Relaxed point defects in WHfZr2C4 (R-3m)

Each is one defect in a periodic cell, named by the atoms that it adds and removes. Nearby atoms may have rearranged, and its site needn't be the most stable one. Unless it was free, the lattice is the bulk crystal's, which may come from another functional.

Cu in place of one Hf atom (C36CuHf8W9Zr18, net moment 1.5 μB), relaxed in r2SCAN:
72
Lattice="9.7468 0 0 -4.8734 -8.4409 0 12.9957 7.5031 -10.605" pbc="T T T"
W 17.754 -0.877 -10.597
W 12.891 1.939 -10.598
W 16.358 1.943 -10.583
W 14.62 4.573 -10.584
W 11.485 4.764 -10.593
W 17.771 4.752 -10.598
W 19.496 7.374 -10.6
C 14.624 0.944 -9.452
C 19.495 3.751 -9.453
C 14.626 6.564 -9.452
C 11.375 0.938 -9.386
C 17.87 0.94 -9.39
C 12.998 3.756 -9.391
C 16.248 3.753 -9.387
C 17.874 6.568 -9.393
C 21.12 6.567 -9.381
Zr 9.748 -0.006 -8.019
Zr 13.007 0.007 -8.013
Zr 16.243 -0.011 -8.001
Zr 11.367 2.819 -8.016
Zr 14.619 2.812 -8.016
Zr 17.879 2.819 -8.018
Zr 12.99 5.639 -7.995
Zr 16.244 5.63 -8.022
Zr 19.507 5.634 -7.995
C 8.145 -0.92 -6.671
C 14.599 -0.925 -6.672
C 11.377 4.666 -6.664
C 11.375 -0.935 -6.637
C 6.502 1.869 -6.631
C 9.751 1.878 -6.645
C 12.999 1.878 -6.645
C 14.614 4.697 -6.639
C 17.882 4.698 -6.639
Hf 4.896 -4.66 -5.306
Hf 8.106 -4.66 -5.303
Hf 3.277 -1.872 -5.307
Cu 6.502 -1.886 -5.292
Hf 9.726 -1.872 -5.31
Hf 4.893 0.92 -5.309
Hf 8.109 0.919 -5.307
Hf 11.374 0.936 -5.308
Hf 6.501 3.751 -5.301
C -0.002 -5.621 -3.955
C 3.257 -5.623 -3.955
C 6.501 -5.621 -3.96
C 1.629 -2.817 -3.957
C 3.266 -0.001 -3.963
C 9.736 0 -3.963
C 4.854 -2.823 -3.928
C 8.151 -2.823 -3.927
C 6.502 0.027 -3.93
Zr -1.617 -6.565 -2.627
Zr 4.875 -6.565 -2.622
Zr 0.001 -3.748 -2.628
Zr 3.256 -3.748 -2.624
Zr 4.895 -0.944 -2.648
Zr 8.109 -0.945 -2.649
Zr 1.629 -6.56 -2.527
Zr 6.502 -3.747 -2.533
Zr 1.629 -0.938 -2.522
C -3.244 -7.485 -1.196
C -0.011 -7.51 -1.197
C 3.269 -7.512 -1.194
C -1.605 -4.7 -1.192
C 1.627 -4.666 -1.2
C 4.86 -4.701 -1.196
C -0.013 -1.88 -1.194
C 3.273 -1.881 -1.194
C 6.503 -1.859 -1.202
W -1.507 -8.378 -0.002
W -3.249 -5.748 0

Cu in place of one Zr atom (C36CuHf9W9Zr17), relaxed in r2SCAN:
72
Lattice="9.7468 0 0 -4.8734 -8.4409 0 12.9957 7.5031 -10.605" pbc="T T T"
W 11.349 -0.887 -10.59
W 9.779 1.831 -10.59
W 12.953 1.851 -10.589
W 16.243 2.002 -10.577
W 14.728 4.625 -10.577
W 17.771 4.633 -10.573
C 11.37 0.937 -9.389
C 14.621 0.95 -9.412
C 17.871 0.95 -9.412
C 13.007 3.747 -9.412
C 19.482 3.75 -9.417
C 14.632 6.56 -9.412
C 17.862 6.556 -9.417
C 21.117 6.565 -9.382
C 16.246 3.752 -9.334
Zr 9.746 -0.001 -8.015
Zr 12.996 -0.004 -8.018
Zr 16.246 0.007 -8.021
Zr 11.368 2.816 -8.018
Zr 14.622 2.815 -7.997
Zr 17.866 2.816 -7.997
Zr 13.002 5.625 -8.021
Zr 16.245 5.624 -7.997
Zr 19.49 5.625 -8.009
C 14.615 -0.941 -6.652
C 11.366 4.686 -6.652
C 3.253 -3.749 -6.63
C 8.122 -0.938 -6.648
C 11.377 -0.937 -6.643
C 9.751 1.88 -6.643
C 12.992 1.874 -6.646
C 16.244 1.878 -6.638
C 14.622 4.688 -6.638
Hf 1.621 -4.692 -5.283
Hf 4.879 -4.692 -5.292
Hf 8.121 -4.683 -5.284
Hf 3.249 -1.87 -5.292
Hf 6.499 -1.875 -5.293
Hf 9.746 -1.873 -5.29
Hf 4.878 0.933 -5.284
Hf 8.124 0.936 -5.29
Hf 11.366 0.935 -5.285
C 8.12 -2.858 -3.993
C 6.458 0.021 -3.993
C 9.782 0.021 -3.992
C 0.001 -5.627 -3.942
C 3.248 -5.638 -3.947
C 6.497 -5.627 -3.946
C 1.615 -2.809 -3.947
C 4.884 -2.808 -3.946
C 3.249 -0.001 -3.946
Cu 8.12 -0.939 -3.218
Zr -1.625 -6.565 -2.604
Zr 1.642 -6.601 -2.566
Zr 4.858 -6.603 -2.561
Zr 3.252 -3.75 -2.617
Zr -0.022 -3.719 -2.566
Zr 6.523 -3.72 -2.562
Zr 1.584 -0.932 -2.561
Zr 4.913 -0.932 -2.562
C -3.252 -7.505 -1.196
C 0.003 -7.504 -1.185
C -1.624 -4.686 -1.185
C 1.635 -4.683 -1.201
C 4.859 -4.681 -1.199
C 3.249 -1.892 -1.199
C 3.248 -7.531 -1.133
C -0.025 -1.863 -1.133
C 6.524 -1.86 -1.133
W 8.126 -2.691 -0.033
W 6.606 -0.058 -0.033
W 9.653 -0.054 -0.029

Cu in place of one W atom (C36CuHf9W8Zr18), relaxed in r2SCAN:
72
Lattice="9.7468 0 0 -4.8734 -8.4409 0 12.9957 7.5031 -10.605" pbc="T T T"
W 17.809 4.752 -10.552
W 19.579 7.364 -10.555
Cu 8.503 -0.751 -10.522
W 19.419 1.832 -10.546
W 14.675 4.697 -10.549
C 14.619 0.927 -9.424
C 11.339 0.962 -9.425
C 17.881 1.007 -9.399
C 13.005 3.748 -9.395
C 19.466 3.729 -9.429
C 16.245 3.78 -9.406
C 14.696 6.521 -9.384
C 17.87 6.554 -9.404
C 21.026 6.561 -9.418
Zr 13 0.001 -8.072
Zr 13.001 5.636 -8.065
Zr 11.385 -2.797 -7.951
Zr 9.743 -0.006 -7.999
Zr 16.253 -0.004 -8.022
Zr 11.356 2.817 -8.017
Zr 14.615 2.834 -8.021
Zr 17.841 2.838 -7.981
Zr 19.477 5.6 -7.978
C 8.12 -0.932 -6.653
C 12.99 1.881 -6.657
C 16.24 1.87 -6.655
C 11.365 4.693 -6.654
C 3.248 -3.752 -6.624
C 11.367 -0.929 -6.643
C 14.622 -0.936 -6.644
C 9.745 1.876 -6.648
C 14.617 4.691 -6.649
Hf 4.874 -4.689 -5.274
Hf 11.369 -4.685 -5.302
Hf 3.253 -1.863 -5.28
Hf 6.495 -1.877 -5.307
Hf 9.741 -1.871 -5.297
Hf 8.122 0.941 -5.3
Hf 11.373 0.942 -5.304
Hf 14.605 0.931 -5.331
Hf 12.987 3.76 -5.323
C 3.248 -5.633 -3.96
C 6.491 -5.628 -3.955
C 1.622 -2.808 -3.952
C 8.12 -2.812 -3.968
C 3.25 0.004 -3.959
C 14.617 2.816 -3.979
C 4.874 -2.81 -3.948
C 6.498 -0.001 -3.944
C 9.743 0.005 -3.946
Zr 0.02 -3.759 -2.652
Zr 1.585 -6.568 -2.641
Zr 4.882 -6.576 -2.593
Zr -1.616 -6.541 -2.603
Zr 3.25 -3.758 -2.55
Zr 6.508 -3.737 -2.557
Zr 1.618 -0.939 -2.558
Zr 4.866 -0.93 -2.592
Zr 8.128 -0.926 -2.582
C -3.172 -7.455 -1.229
C -0.024 -7.487 -1.165
C 3.19 -7.445 -1.193
C -1.602 -4.672 -1.2
C 1.62 -4.712 -1.202
C 4.853 -4.713 -1.179
C -0.045 -1.947 -1.195
C 3.265 -1.862 -1.211
C 6.507 -1.891 -1.188
W 3.185 -5.783 -0.06
W 0.026 -5.512 -0.058
W -1.484 -2.815 -0.091
W 3.201 -0.071 -0.023

Cu in place of one C atom (C35CuHf9W9Zr18), relaxed in r2SCAN:
72
Lattice="9.7468 0 0 -4.8734 -8.4409 0 12.9957 7.5031 -10.605" pbc="T T T"
W 16.251 1.708 -10.588
W 13.15 1.965 -10.594
W 19.348 1.963 -10.59
W 14.478 4.779 -10.588
W 18.017 4.775 -10.591
W 16.248 7.333 -10.59
Cu 21.122 6.567 -9.571
C 11.373 0.939 -9.45
C 16.246 3.752 -9.484
C 14.612 0.941 -9.381
C 17.885 0.942 -9.379
C 12.994 3.743 -9.381
C 19.5 3.743 -9.38
C 14.631 6.577 -9.379
C 17.865 6.575 -9.38
Zr 9.754 0.004 -8.022
Zr 12.996 0.001 -8.023
Zr 11.372 2.813 -8.023
Zr 14.623 2.815 -8.024
Zr 17.874 2.814 -8.021
Zr 16.247 5.631 -8.021
Zr 16.244 0.088 -7.923
Zr 13.072 5.583 -7.923
Zr 19.426 5.588 -7.919
C 8.133 -0.932 -6.614
C 11.374 -0.939 -6.64
C 14.616 -0.933 -6.629
C 9.747 1.879 -6.64
C 13 1.878 -6.632
C 16.248 1.879 -6.64
C 11.374 4.684 -6.629
C 14.624 4.691 -6.64
C 17.872 4.691 -6.636
Hf 1.631 -4.685 -5.292
Hf 4.877 -4.695 -5.286
Hf 3.246 -1.87 -5.286
Hf 6.507 -1.87 -5.312
Hf 9.75 -1.861 -5.292
Hf 8.136 0.933 -5.292
Hf 11.376 0.94 -5.324
Hf 14.61 0.942 -5.293
Hf 12.994 3.741 -5.293
C 0.012 -5.621 -3.96
C 3.251 -5.628 -3.953
C 6.495 -5.622 -3.959
C 1.625 -2.812 -3.954
C 4.879 -2.81 -3.95
C 3.252 -0.005 -3.959
C 9.757 0.006 -3.954
C 8.127 -2.82 -3.949
C 6.495 0.007 -3.949
Zr -1.621 -6.563 -2.558
Zr 1.638 -6.561 -2.642
Zr 4.869 -6.56 -2.645
Zr 0.01 -3.742 -2.642
Zr 6.495 -3.739 -2.637
Zr 1.626 -0.944 -2.645
Zr 4.883 -0.947 -2.637
Zr 3.253 -3.749 -2.497
Zr 8.126 -0.936 -2.483
C -3.217 -7.485 -1.21
C -0.025 -7.482 -1.209
C 3.254 -7.476 -1.203
C -1.618 -4.722 -1.209
C 1.614 -4.696 -1.197
C 4.891 -4.696 -1.194
C 0.026 -1.884 -1.203
C 3.252 -1.858 -1.194
C 6.479 -1.887 -1.208
W -4.625 -8.297 -0.066
W 1.386 -8.305 -0.068
W -1.626 -3.089 -0.068
